Relaxed surfaces of Zr3Ti3Cr6Ge5Si (P-62m)

Miller indices refer to the conventional cell with roughly a = 6.7 Å, c = 7.3 Å. A slab's termination, or an adsorbate's site, needn't be the most stable one. Unless it was free, the lattice is the bulk crystal's, which may come from another functional.

A (21-31) slab (30 Cr, 25 Ge, 5 Si, 15 Ti and 15 Zr atoms, net moment 70.7 μB), relaxed in r2SCAN with the first 36 atoms held:
90
Lattice="9.8936 0 0 -1.519 13.6347 0 0 0 25.9969" pbc="T T F"
Zr 5.728 1.586 10.949
Ge -0.633 6.095 10.932
Cr 2.757 1.937 11.114
Si 0.382 1.976 11.133
Cr 4.127 12.141 11.07
Ge -0.122 11.491 11.334
Cr 3.894 6.537 11.711
Zr -0.577 8.771 11.685
Zr 7.034 11.435 11.817
Ti 8.43 3.778 11.983
Ge 2.16 8.433 12.035
Cr 8.459 0.861 12.181
Ge 3.046 4.206 12.185
Cr 5.57 4.292 12.226
Ge 2.413 13.613 12.335
Cr 6.41 8.642 12.704
Ti 1.304 0.07 12.834
Ti 2.068 10.999 12.791
Ge 4.695 10.555 13.037
Zr 1.163 6.046 13.054
Cr 1.081 2.966 13.175
Si 5.71 6.436 13.238
Cr 8.085 6.397 13.22
Ge 6.725 2.317 13.439
Cr -0.671 10.997 13.816
Zr 4.751 13.231 13.79
Zr 3.988 2.261 13.922
Ti 3.865 8.238 14.089
Ge 7.489 12.893 14.141
Cr 3.894 5.321 14.286
Ge 8.375 8.666 14.29
Cr 1.005 8.752 14.331
Ge 9.26 4.439 14.44
Cr 1.845 13.102 14.81
Ti 8.915 1.824 14.896
Ti 6.633 4.531 14.939
Cr 1.496 11.364 7.54
Ge 0.779 8.966 7.781
Ge -0.066 13.352 7.808
Cr 3.29 8.947 8.043
Ge 1.585 4.694 8.147
Cr 4.105 13.48 8.484
Ti 1.341 2.193 8.698
Ge 3.867 1.655 8.788
Ti 9.042 4.642 8.83
Zr -1.022 10.847 8.864
Si 3.476 11.175 8.939
Cr 8.837 7.722 8.98
Cr 5.914 11.09 9.014
Ge 4.497 7.025 9.233
Zr 3.963 4.336 9.498
Cr 8.488 2.152 9.577
Zr 1.726 7 9.642
Ge 6.708 3.974 9.861
Ti 1.598 12.953 9.931
Ge 6.182 13.41 9.948
Ge 6.982 9.105 10.133
Cr 1.618 10.066 10.062
Cr -1.202 13.466 10.116
Cr 1.061 4.18 10.643
Ti 6.61 6.48 10.727
Ti 4.334 9.24 10.743
Ge 1.669 1.357 15.099
Zr 6.473 10.493 15.158
Cr 6.428 7.415 15.298
Cr 3.513 10.79 15.35
Si 1.144 10.918 15.337
Ge 2.14 6.714 15.603
Zr 1.624 3.984 15.911
Cr 6.204 1.897 15.97
Zr -0.592 6.727 16.054
Ti -0.658 12.657 16.089
Ge 4.343 3.727 16.233
Ge 3.819 13.117 16.329
Cr -0.698 9.767 16.417
Cr 6.395 13.205 16.505
Ti 4.54 6.281 16.642
Ge 4.707 8.861 16.612
Ti 2.068 9.034 16.81
Cr 8.574 3.881 16.853
Zr 3.434 1.351 17.202
Cr 0.498 1.48 17.367
Ge 7.034 5.87 17.43
Cr 1.88 11.909 17.457
Si 7.969 1.688 17.699
Ge 7.539 11.29 17.735
Zr 7.137 8.585 17.805
Ti 6.103 3.446 18.035
Zr 4.796 11.149 17.979
Cr 5.928 0.562 18.502
